Relaxed structures: Fm-3m CoO(100) on Imma Zn2SnO4(001) [spinel (100)]

2 cells of CoO(100) on 1 of Zn2SnO4(001), with [01-1] along [100]; the film is strained by +4.5% and +0.5% in the plane and −1.2% along its normal. The learned potential PET-MAD placed the film on the substrate, for up to three pairs of terminations. DFT then relaxed up to 6 Å on each side of the interface, with the rest of the substrate held and the rest of the film rigid, and the same atoms of each slab alone.

The interface (44 Co, 92 O, 12 Sn and 24 Zn atoms), relaxed in r2SCAN+rVV10:
172
Lattice="5.9844 0 0 0 6.236 0 0 0 60.48" pbc="T T F"
Zn 2.978 4.676 6.755
O 5.98 0.123 7.004
O 5.983 2.992 7.005
Zn 1.309 1.557 7.147
Zn 4.669 1.558 7.14
O 2.989 0.202 7.194
O 2.989 2.913 7.192
Zn 5.981 4.676 7.87
O 1.63 4.675 9.23
O 4.353 4.677 9.233
Sn 2.992 0.018 9.304
O 1.607 1.558 9.306
O 4.376 1.558 9.307
Sn 2.992 3.098 9.303
Zn 0.001 1.558 10.504
O 2.992 3.232 11.336
O 2.992 6.123 11.336
Zn 1.496 4.677 11.431
Zn 4.488 4.677 11.431
O 0 3.224 11.558
O 0 6.13 11.558
Zn 2.992 1.559 12.374
Sn 0 0 13.595
O 1.399 1.559 13.601
O 4.585 1.559 13.601
Sn 0 3.118 13.595
O 1.399 4.677 13.59
O 4.585 4.677 13.59
Zn 2.992 4.677 14.817
O 0 0.106 15.634
O 0 3.013 15.634
Zn 1.496 1.559 15.76
Zn 4.488 1.559 15.76
O 2.992 0.106 15.887
O 2.992 3.013 15.887
Zn 0 4.677 16.704
Sn 2.992 0 17.925
O 1.593 1.559 17.92
O 4.391 1.559 17.92
Sn 2.992 3.118 17.925
O 1.593 4.677 17.931
O 4.391 4.677 17.931
Zn 0 1.559 19.147
O 2.992 3.224 19.963
O 2.992 6.13 19.963
Zn 1.496 4.677 20.09
Zn 4.488 4.677 20.09
O 0 3.224 20.217
O 0 6.13 20.217
Zn 2.992 1.559 21.033
O 1.399 4.677 22.249
O 4.585 4.677 22.249
Sn 0 0 22.255
O 1.399 1.559 22.261
O 4.585 1.559 22.261
Sn 0 3.118 22.255
Zn 2.992 4.677 23.477
O 0 0.106 24.293
O 0 3.013 24.293
Zn 1.496 1.559 24.42
Zn 4.488 1.559 24.42
O 2.992 0.106 24.547
O 2.992 3.013 24.547
Zn 0 4.677 25.363
O 1.601 1.559 26.564
O 4.384 1.559 26.564
Sn 2.993 3.12 26.58
O 1.597 4.677 26.592
O 4.388 4.677 26.592
Sn 2.993 6.233 26.58
Zn 0.001 1.559 27.756
O 2.993 3.218 28.618
O 2.993 6.136 28.618
O 5.984 3.219 28.825
Zn 1.513 4.677 28.758
Zn 4.471 4.677 28.759
O 5.984 6.135 28.825
Zn 2.994 1.559 29.696
Sn 0 0.01 30.847
Sn 0 3.111 30.847
O 1.394 1.56 30.923
O 4.592 1.56 30.928
O 1.355 4.678 30.922
O 4.631 4.678 30.927
O 0.007 0.03 32.923
O 0.006 3.094 32.923
Co 1.615 1.562 33.015
Co 4.364 1.562 33.021
Co 1.628 4.68 32.975
Co 4.35 4.68 32.982
O 2.993 0.011 33.129
O 2.993 3.114 33.129
Co 0.005 0.002 35.066
Co 2.997 0.001 35.113
O 1.469 1.563 35.087
O 4.528 1.563 35.088
Co 0.005 3.123 35.066
Co 2.997 3.124 35.113
O 1.469 4.681 35.063
O 4.531 4.681 35.063
O 0.009 0 37.143
O 3.001 0.001 37.143
Co 1.494 1.563 37.14
Co 4.503 1.563 37.142
O 0.009 3.126 37.143
O 3.001 3.125 37.143
Co 1.495 4.681 37.135
Co 4.504 4.681 37.136
Co 0.012 0.003 39.198
Co 3.004 0.003 39.198
O 1.508 1.562 39.198
O 4.5 1.562 39.198
Co 0.012 3.121 39.198
Co 3.004 3.121 39.198
O 1.508 4.68 39.198
O 4.5 4.68 39.198
O 0.008 0.003 41.28
O 3 0.003 41.28
Co 1.504 1.562 41.28
Co 4.497 1.562 41.28
O 0.008 3.121 41.28
O 3 3.121 41.28
Co 1.504 4.68 41.28
Co 4.497 4.68 41.28
Co 0.004 0.003 43.363
Co 2.997 0.003 43.363
O 1.5 1.562 43.363
O 4.493 1.562 43.363
Co 0.004 3.121 43.363
Co 2.997 3.121 43.363
O 1.5 4.68 43.363
O 4.493 4.68 43.363
O 0 0.003 45.445
O 2.993 0.003 45.445
Co 1.497 1.562 45.445
Co 4.489 1.562 45.445
O 0 3.121 45.445
O 2.993 3.121 45.445
Co 1.497 4.68 45.445
Co 4.489 4.68 45.445
Co 2.989 0.003 47.527
Co 5.981 0.003 47.527
O 1.493 1.562 47.527
O 4.485 1.562 47.527
Co 2.989 3.121 47.527
Co 5.981 3.121 47.527
O 1.493 4.68 47.527
O 4.485 4.68 47.527
O 2.988 0.003 49.578
O 5.98 0.003 49.577
Co 1.492 1.563 49.591
Co 4.484 1.562 49.592
O 2.988 3.121 49.578
O 5.98 3.121 49.577
Co 1.492 4.68 49.591
Co 4.484 4.68 49.592
O 1.49 1.562 51.635
O 4.482 1.562 51.637
O 1.49 4.68 51.635
O 4.482 4.68 51.637
Co 2.986 0.003 51.654
Co 5.978 0.003 51.653
Co 2.986 3.121 51.654
Co 5.978 3.121 51.653
O 2.987 0.003 53.729
O 5.978 0.003 53.728
Co 1.49 1.562 53.704
Co 4.482 1.562 53.706
O 2.987 3.121 53.729
O 5.978 3.121 53.728
Co 1.49 4.68 53.704
Co 4.482 4.68 53.706

The strained slab of Fm-3m CoO(100) alone (44 Co and 44 O atoms), relaxed in r2SCAN+rVV10:
88
Lattice="5.9844 0 0 0 6.236 0 0 0 34.56" pbc="T T F"
O 1.66 1.56 6.93
O 4.651 1.561 6.93
O 1.66 4.679 6.929
O 4.653 4.678 6.929
Co 0.193 0.002 6.959
Co 3.186 0.001 6.959
Co 0.193 3.119 6.959
Co 3.185 3.12 6.959
O 0.154 0.001 9.006
O 3.146 0.001 9.006
Co 1.658 1.56 8.984
Co 4.65 1.56 8.984
O 0.154 3.119 9.006
O 3.146 3.119 9.006
Co 1.658 4.678 8.983
Co 4.65 4.678 8.983
Co 0.165 0.001 11.056
Co 3.156 0.001 11.056
O 1.661 1.56 11.055
O 4.654 1.56 11.055
Co 0.164 3.119 11.056
Co 3.157 3.119 11.056
O 1.661 4.678 11.055
O 4.653 4.678 11.055
O 0.168 0.001 13.115
O 3.161 0.001 13.115
Co 1.665 1.56 13.115
Co 4.657 1.56 13.115
O 0.168 3.119 13.115
O 3.161 3.119 13.115
Co 1.665 4.678 13.115
Co 4.657 4.678 13.115
Co 0.165 0.001 15.197
Co 3.157 0.001 15.197
O 1.661 1.56 15.197
O 4.653 1.56 15.197
Co 0.165 3.119 15.197
Co 3.157 3.119 15.197
O 1.661 4.678 15.197
O 4.653 4.678 15.197
O 0.161 0.001 17.279
O 3.153 0.001 17.279
Co 1.657 1.56 17.279
Co 4.649 1.56 17.279
O 0.161 3.119 17.279
O 3.153 3.119 17.279
Co 1.657 4.678 17.279
Co 4.649 4.678 17.279
Co 0.157 0.001 19.362
Co 3.149 0.001 19.362
O 1.653 1.56 19.362
O 4.645 1.56 19.362
Co 0.157 3.119 19.362
Co 3.149 3.119 19.362
O 1.653 4.678 19.362
O 4.645 4.678 19.362
O 0.153 0.001 21.444
O 3.145 0.001 21.444
Co 1.649 1.56 21.444
Co 4.641 1.56 21.444
O 0.153 3.119 21.444
O 3.145 3.119 21.444
Co 1.649 4.678 21.444
Co 4.641 4.678 21.444
Co 0.152 0.001 23.508
Co 3.144 0.001 23.508
O 1.649 1.56 23.495
O 4.64 1.56 23.494
Co 0.152 3.119 23.508
Co 3.144 3.119 23.508
O 1.649 4.677 23.495
O 4.64 4.678 23.494
O 0.151 0 25.552
O 3.143 0 25.554
Co 1.646 1.56 25.571
Co 4.639 1.56 25.57
O 0.151 3.118 25.552
O 3.143 3.118 25.554
Co 1.646 4.678 25.571
Co 4.639 4.678 25.57
Co 0.15 0.001 27.621
Co 3.142 0.001 27.623
O 1.647 1.56 27.646
O 4.638 1.56 27.645
Co 0.15 3.119 27.621
Co 3.142 3.119 27.623
O 1.647 4.678 27.646
O 4.638 4.678 27.645

The interface (44 Co, 92 O, 12 Sn and 24 Zn atoms), relaxed in r2SCAN+rVV10:
172
Lattice="5.9844 0 0 0 6.236 0 0 0 60.48" pbc="T T F"
O 1.336 4.676 6.903
O 4.644 4.676 6.9
O 1.316 1.557 6.966
O 4.663 1.557 6.965
Sn 5.982 3.121 7.112
Sn 5.983 6.23 7.112
Zn 2.992 4.674 8.08
O 5.979 0.104 9.119
Zn 1.52 1.557 9.111
Zn 4.455 1.558 9.107
O 5.981 3.012 9.119
O 2.989 0.082 9.233
O 2.988 3.032 9.234
Zn -0.001 4.676 10.145
O 1.601 1.558 11.279
O 4.383 1.558 11.28
Sn 2.993 3.117 11.284
O 1.602 4.675 11.325
O 4.38 4.677 11.325
Sn 2.992 6.235 11.284
Zn 0 1.559 12.508
O 2.992 3.224 13.324
O 2.992 6.13 13.324
Zn 1.496 4.677 13.451
Zn 4.488 4.677 13.451
O 0 3.224 13.578
O 0 6.13 13.578
Zn 2.992 1.559 14.394
Sn 0 0 15.616
O 1.399 1.559 15.622
O 4.585 1.559 15.622
Sn 0 3.118 15.616
O 1.399 4.677 15.61
O 4.585 4.677 15.61
Zn 2.992 4.677 16.838
O 0 0.106 17.654
O 0 3.013 17.654
Zn 1.496 1.559 17.781
Zn 4.488 1.559 17.781
O 2.992 0.106 17.908
O 2.992 3.013 17.908
Zn 0 4.677 18.724
Sn 2.992 0 19.946
O 1.593 1.559 19.94
O 4.391 1.559 19.94
Sn 2.992 3.118 19.946
O 1.593 4.677 19.951
O 4.391 4.677 19.951
Zn 0 1.559 21.168
O 2.992 3.224 21.984
O 2.992 6.13 21.984
Zn 1.496 4.677 22.111
Zn 4.488 4.677 22.111
O 0 3.224 22.238
O 0 6.13 22.238
Zn 2.992 1.559 23.054
Sn 0 0 24.276
O 1.399 1.559 24.281
O 4.585 1.559 24.281
Sn 0 3.118 24.276
O 1.399 4.677 24.27
O 4.585 4.677 24.27
Zn 2.992 4.677 25.498
O 0.003 0.112 26.313
O 0.003 3.007 26.313
Zn 1.489 1.559 26.439
Zn 4.475 1.559 26.401
O 2.978 0.109 26.552
O 2.978 3.01 26.552
Zn 0.028 4.677 27.369
O 4.365 1.56 28.517
Sn 3.008 3.145 28.578
O 1.619 4.678 28.58
O 4.427 4.678 28.603
Sn 3.008 6.211 28.579
O 1.64 1.56 28.711
Zn 5.712 1.558 29.872
O 3.071 3.23 30.63
O 3.068 6.127 30.63
Zn 1.513 4.678 30.818
Zn 4.727 4.676 30.757
O 0.155 3.161 30.856
O 0.151 6.19 30.855
Zn 2.009 1.562 30.989
Co 0.084 0.051 32.868
O 1.673 1.558 32.909
Co 0.084 3.067 32.869
Co 3.19 3.135 32.908
O 1.703 4.678 32.881
O 4.617 4.678 32.862
Co 3.191 6.221 32.906
O 4.586 1.559 32.957
O 0.164 3.123 34.934
Co 1.647 4.677 34.927
Co 4.657 4.677 34.948
O 0.166 6.232 34.935
Co 1.661 1.558 34.96
Co 4.644 1.559 34.961
O 3.145 3.129 34.965
O 3.148 6.222 34.965
O 1.662 1.56 37.007
O 4.657 1.559 37.007
Co 0.168 3.12 37
Co 3.157 3.123 37.005
O 1.659 4.677 37.004
O 4.659 4.676 37.006
Co 0.168 6.234 37
Co 3.156 6.231 37.005
O 0.172 0 39.061
O 3.164 0 39.061
Co 1.668 1.559 39.061
Co 4.66 1.559 39.061
O 0.172 3.118 39.061
O 3.164 3.118 39.061
Co 1.668 4.677 39.061
Co 4.66 4.677 39.061
Co 0.168 0 41.144
Co 3.16 0 41.144
O 1.664 1.559 41.144
O 4.657 1.559 41.144
Co 0.168 3.118 41.144
Co 3.16 3.118 41.144
O 1.664 4.677 41.144
O 4.657 4.677 41.144
O 0.165 0 43.226
O 3.157 0 43.226
Co 1.661 1.559 43.226
Co 4.653 1.559 43.226
O 0.165 3.118 43.226
O 3.157 3.118 43.226
Co 1.661 4.677 43.226
Co 4.653 4.677 43.226
Co 0.161 0 45.308
Co 3.153 0 45.308
O 1.657 1.559 45.308
O 4.649 1.559 45.308
Co 0.161 3.118 45.308
Co 3.153 3.118 45.308
O 1.657 4.677 45.308
O 4.649 4.677 45.308
O 0.157 0 47.39
O 3.149 0 47.39
Co 1.653 1.559 47.39
Co 4.645 1.559 47.39
O 0.157 3.118 47.39
O 3.149 3.118 47.39
Co 1.653 4.677 47.39
Co 4.645 4.677 47.39
O 1.653 1.559 49.441
O 4.644 1.559 49.44
O 1.653 4.677 49.441
O 4.644 4.677 49.44
Co 0.156 0 49.454
Co 3.148 0 49.455
Co 0.156 3.118 49.454
Co 3.148 3.118 49.455
O 0.154 0 51.498
O 3.146 0 51.5
Co 1.65 1.559 51.517
Co 4.642 1.559 51.517
O 0.154 3.118 51.498
O 3.146 3.118 51.5
Co 1.65 4.677 51.517
Co 4.642 4.677 51.517
Co 0.154 0 53.567
Co 3.146 0 53.569
O 1.651 1.559 53.592
O 4.642 1.559 53.591
Co 0.154 3.118 53.567
Co 3.146 3.118 53.569
O 1.651 4.677 53.592
O 4.642 4.677 53.591
